Relaxed structures: I41/a CaZnF4(101) on C2/c BiVO4(11-1)

1 cell of CaZnF4(101) on 1 of BiVO4(11-1), with [010] along [101]; the film is strained by +4.4% and −2.3% in the plane and −0.8% along its normal. The learned potential PET-MAD placed the film on the substrate, for up to three pairs of terminations. DFT then relaxed up to 6 Å on each side of the interface, with the rest of the substrate held and the rest of the film rigid, and the same atoms of each slab alone.

The interface (8 Bi, 8 Ca, 32 F, 32 O, 8 V and 8 Zn atoms), relaxed in r2SCAN+rVV10:
96
Lattice="5.1177 0 0 2.558 6.3216 0 0 0 50.4" pbc="T T F"
O 5.968 4.453 6.976
Bi 5.084 0.012 7.197
O 4.489 2.168 7.379
O 1.833 1.114 7.833
V 5.01 3.641 8.045
O 3.582 4.681 8.331
O 6.555 6.241 9.046
V 2.586 0.969 9.333
O 5.822 3.413 9.589
O 3.255 2.368 10.103
O 1.401 0.374 10.365
Bi 2.519 4.568 10.435
Bi 5.099 2.014 11.668
O 6.366 6.221 11.806
O 4.398 4.277 12.019
O 1.839 3.327 12.439
V 5.121 5.631 12.817
O 1.292 0.441 13.096
O 3.833 1.874 13.698
V 2.562 3.005 13.977
O 5.844 5.309 14.355
O 3.285 4.359 14.775
O 1.291 2.45 15.002
Bi 5.121 0.347 15.152
Bi 5.12 4.034 16.316
O 3.832 1.93 16.467
O 1.838 0.021 16.693
O 6.955 5.393 17.113
V 2.561 1.375 17.491
O 1.29 2.506 17.771
O 3.831 3.94 18.372
V 2.56 5.071 18.652
O 3.284 1.054 19.03
O 0.7 0.101 19.454
O 6.416 4.493 19.664
Bi 5.139 2.436 19.814
Bi 5.14 6.132 21.003
O 3.856 3.996 21.153
O 1.842 2.094 21.334
O 4.358 1.088 21.913
V 2.571 3.443 22.146
O 6.433 4.599 22.426
O 3.956 6.058 23.063
V 5.172 0.786 23.404
O 3.257 3.142 23.677
O 5.836 2.188 24.104
Bi 5.132 4.431 24.394
O 4.111 0.148 24.603
Ca 2.56 1.899 25.62
F 4.146 6.084 25.797
F 1.676 4.107 26.047
F 4.194 3.336 26.328
Zn 2.406 5.826 26.625
F 3.719 0.799 27.296
F 1.198 1.782 27.458
Zn 4.997 3.023 28.088
F 3.172 5.462 28.384
F 5.716 4.667 28.78
Ca 2.303 0.541 29.083
F 3.49 2.652 29.211
F 1.009 2.271 30.09
Ca 2.325 4.359 30.244
F 3.938 0.236 30.653
F 3.931 5.852 30.976
Zn 4.824 1.766 31.423
F 3.539 3.134 31.858
F 6.187 4.195 32.181
Zn 4.904 5.564 32.617
F 0.679 1.476 33.064
F 3.23 0.771 33.387
Ca 2.288 2.982 33.782
F 3.541 5.03 33.875
F 6.186 4.665 34.85
Ca 4.881 0.391 34.944
F 3.938 2.602 35.339
F 1.373 1.896 35.662
Zn 4.824 4.131 36.109
F 3.539 5.499 36.544
F 3.629 0.239 36.867
Zn 2.345 1.608 37.303
F 5.797 3.842 37.75
F 3.23 3.137 38.073
F 0.872 1.113 38.403
Ca 2.291 5.382 38.462
Ca 4.918 2.757 39.584
F 3.698 0.7 39.684
F 4.015 4.97 39.889
F 6.487 4.345 40.507
F 1.261 1.54 40.998
Zn 4.99 6.223 40.977
F 3.969 2.853 41.726
Zn 2.437 4.033 42.087
F 3.47 5.593 42.539
F 3.452 0.107 42.592
Ca 5.232 1.376 42.826
F 1.492 3.037 43.406

The slab of C2/c BiVO4(11-1) alone (8 Bi, 32 O and 8 V atoms), relaxed in r2SCAN+rVV10:
48
Lattice="5.1177 0 0 2.558 6.3216 0 0 0 30.72" pbc="T T F"
O 5.968 4.453 6.602
Bi 5.084 0.012 6.823
O 4.489 2.168 7.005
O 1.833 1.114 7.459
V 5.01 3.641 7.671
O 3.582 4.681 7.957
O 6.555 6.241 8.672
V 2.586 0.969 8.959
O 5.822 3.413 9.215
O 3.255 2.368 9.729
O 1.401 0.374 9.991
Bi 2.519 4.568 10.061
Bi 5.099 2.014 11.294
O 6.366 6.221 11.431
O 4.398 4.277 11.645
O 1.839 3.327 12.065
V 5.121 5.631 12.443
O 1.292 0.441 12.722
O 3.833 1.874 13.324
V 2.562 3.005 13.603
O 5.844 5.309 13.981
O 3.285 4.359 14.401
O 1.291 2.45 14.628
Bi 5.121 0.347 14.778
Bi 5.12 4.034 15.942
O 3.832 1.93 16.093
O 1.838 0.021 16.319
O 6.955 5.393 16.739
V 2.561 1.375 17.117
O 1.29 2.506 17.396
O 3.831 3.94 17.998
V 2.56 5.071 18.277
O 3.284 1.054 18.656
O 0.691 0.133 19.029
O 6.426 4.49 19.298
Bi 5.135 2.389 19.416
O 3.711 4.017 20.733
Bi 5.163 6.142 20.651
O 1.858 2.02 20.988
O 4.405 0.957 21.5
V 2.521 3.422 21.761
O 6.222 4.468 22.05
O 4.102 6.038 22.765
V 5.224 0.749 23.043
O 3.272 3.277 23.266
O 5.733 2.228 23.702
Bi 5.134 4.389 23.891
O 6.821 6.255 24.113

The strained slab of I41/a CaZnF4(101) alone (8 Ca, 32 F and 8 Zn atoms), relaxed in r2SCAN+rVV10:
48
Lattice="5.1177 0 0 2.558 6.3216 0 0 0 32" pbc="T T F"
F 0.591 0.358 6.951
Ca 1.966 2.021 7.544
F 3.798 3.216 7.753
F 6.326 4.122 7.85
Zn 7.318 5.715 8.283
F 3.207 0.523 8.647
F 0.804 1.824 9.366
Zn 4.76 3.47 9.392
F 3.256 5.35 9.857
F 5.718 4.72 10.492
F 3.478 2.675 10.672
Ca 2.264 0.615 10.785
Ca 2.333 4.312 11.904
F 1.192 2.261 11.961
F 3.953 0.236 12.296
F 3.945 5.853 12.619
Zn 4.838 1.766 13.066
F 3.554 3.134 13.501
F 6.201 4.195 13.824
Zn 4.918 5.564 14.259
F 0.694 1.477 14.707
F 3.244 0.771 15.03
Ca 2.302 2.982 15.425
F 3.555 5.03 15.518
F 6.2 4.665 16.493
Ca 4.895 0.391 16.587
F 3.952 2.602 16.982
F 1.387 1.897 17.305
Zn 4.838 4.131 17.752
F 3.553 5.499 18.187
F 3.643 0.239 18.51
Zn 2.36 1.608 18.946
F 5.811 3.842 19.393
F 3.244 3.137 19.716
F 0.886 1.113 20.046
Ca 2.305 5.382 20.105
Ca 4.932 2.757 21.227
F 3.713 0.7 21.327
F 4.029 4.971 21.532
F 6.502 4.345 22.15
F 1.275 1.54 22.64
Zn 5.005 6.223 22.62
F 3.983 2.853 23.369
Zn 2.451 4.033 23.73
F 3.466 0.107 24.235
F 3.485 5.593 24.182
Ca 5.246 1.376 24.469
F 1.507 3.037 25.049

The interface (8 Bi, 8 Ca, 32 F, 32 O, 8 V and 8 Zn atoms), relaxed in r2SCAN+rVV10:
96
Lattice="5.1177 0 0 2.558 6.3216 0 0 0 50.4" pbc="T T F"
O 5.968 4.453 6.929
Bi 5.084 0.012 7.15
O 4.489 2.168 7.332
O 1.833 1.114 7.787
V 5.01 3.641 7.998
O 3.582 4.681 8.285
O 6.555 6.241 9
V 2.586 0.969 9.286
O 5.822 3.413 9.542
O 3.255 2.368 10.056
O 1.401 0.374 10.318
Bi 2.519 4.568 10.389
Bi 5.099 2.014 11.621
O 6.366 6.221 11.759
O 4.398 4.277 11.972
O 1.839 3.327 12.392
V 5.121 5.631 12.77
O 1.292 0.441 13.05
O 3.833 1.874 13.651
V 2.562 3.005 13.931
O 5.844 5.309 14.309
O 3.285 4.359 14.729
O 1.291 2.45 14.955
Bi 5.121 0.347 15.105
Bi 5.12 4.034 16.27
O 3.832 1.93 16.42
O 1.838 0.021 16.647
O 6.955 5.393 17.066
V 2.561 1.375 17.445
O 1.29 2.506 17.724
O 3.831 3.94 18.326
V 2.56 5.071 18.605
O 3.284 1.054 18.983
O 0.688 0.095 19.432
O 6.422 4.469 19.599
Bi 5.141 2.435 19.778
Bi 5.159 6.132 20.937
O 3.852 3.943 21.186
O 1.819 2.063 21.3
O 4.327 1.086 21.906
V 2.551 3.392 22.149
O 6.445 4.562 22.326
O 4.019 6.099 22.958
V 5.21 0.804 23.362
O 3.187 3.147 23.755
O 5.786 2.255 24.066
Bi 5.061 4.588 24.349
O 6.835 6.288 24.497
Zn 2.356 2.241 25.358
F 1.794 0.342 25.594
F 3.743 4.31 26.179
F 6.395 3.782 26.264
F 3.735 1.774 26.682
Ca 7.53 6.1 26.793
F 0.952 1.422 27.946
Ca 4.817 3.387 27.968
F 5.854 5.65 28.313
F 3.305 5.019 28.732
Zn 2.303 0.75 29.15
F 3.547 2.195 29.498
F 5.994 3.392 29.91
Zn 2.174 4.755 30.276
F 1.242 0.636 30.75
F 6.367 6.253 31.074
Ca 4.751 2.142 31.469
F 3.497 4.19 31.562
F 5.97 3.825 32.537
Ca 4.716 5.872 32.631
F 3.101 1.762 33.026
F 0.549 1.056 33.349
Zn 2.215 3.291 33.796
F 3.499 4.659 34.231
F 5.969 5.721 34.554
Zn 4.694 0.768 34.989
F 1.242 3.002 35.437
F 3.809 2.297 35.76
F 0.939 0.234 36.248
Ca 4.75 4.508 36.155
F 5.97 6.191 37.223
Ca 2.158 1.916 37.317
F 3.101 4.127 37.712
F 5.666 3.422 38.035
Zn 7.214 5.601 38.606
F 0.827 0.712 38.86
F 3.299 1.895 39.3
Zn 4.433 3.485 39.52
F 5.82 5.333 40.04
F 3.219 4.795 40.276
Ca 1.971 0.827 40.826
F 5.574 2.658 40.906
F 2.958 2.687 41.985
Ca 6.782 4.537 42.081
F 0.515 0.181 42.366
F 3.226 0.201 42.613
Zn 4.553 1.784 42.661
F 5.473 3.241 43.453

The strained slab of I41/a CaZnF4(101) alone (8 Ca, 32 F and 8 Zn atoms), relaxed in r2SCAN+rVV10:
48
Lattice="5.1177 0 0 2.558 6.3216 0 0 0 32" pbc="T T F"
F 1.461 0.814 6.96
Zn 2.384 2.273 7.731
F 3.69 3.852 7.806
F 6.396 3.854 8.021
Ca 2.701 5.84 8.325
F 3.964 1.358 8.411
F 1.34 1.375 9.495
Ca 4.956 3.216 9.581
F 6.268 5.576 10.111
F 3.668 5.026 10.36
Zn 2.494 0.561 10.873
F 3.63 2.148 11.1
F 6.111 3.334 11.531
Zn 2.273 4.768 11.797
F 1.268 0.624 12.36
F 6.393 6.241 12.684
Ca 4.776 2.13 13.078
F 3.522 4.178 13.172
F 5.995 3.813 14.147
Ca 4.742 5.86 14.24
F 3.126 1.75 14.636
F 0.574 1.044 14.959
Zn 2.24 3.279 15.406
F 3.525 4.647 15.841
F 5.994 5.709 16.163
Zn 4.719 0.756 16.599
F 1.267 2.99 17.046
F 3.835 2.285 17.37
Ca 4.776 4.496 17.765
F 0.964 0.222 17.858
F 5.995 6.179 18.833
Ca 2.183 1.904 18.926
F 3.126 4.115 19.322
F 5.692 3.41 19.645
Zn 7.239 5.589 20.216
F 0.852 0.7 20.47
F 3.325 1.882 20.91
Zn 4.458 3.473 21.129
F 5.845 5.321 21.65
F 3.245 4.783 21.886
Ca 1.996 0.815 22.435
F 5.599 2.646 22.516
F 2.983 2.675 23.595
Ca 6.807 4.524 23.691
F 0.541 0.169 23.976
F 3.251 0.189 24.223
Zn 4.578 1.772 24.271
F 5.498 3.229 25.062
